Relaxed crystal structures

LiGdF4 (I41/a), relaxed in r2SCAN:
{"group": "I4_1/a", "origin": 2, "cell": {"a": 5.207, "c": 10.96}, "sites": [["Li", "4a", 0, 0.25, 0.125], ["Gd", "4b", 0, 0.25, 0.625], ["F", "16f", 0.2217, 0.4103, 0.4555]]}

LiLuF4 (P4/nbm), relaxed in r2SCAN:
{"group": "P4/nbm", "origin": 2, "cell": {"a": 5.201, "c": 5.004}, "sites": [["Li", "2c", 0.75, 0.25, 0], ["Lu", "2b", 0.25, 0.25, 0.5], ["F", "8m", 0.0638, 0.9362, 0.2638]]}
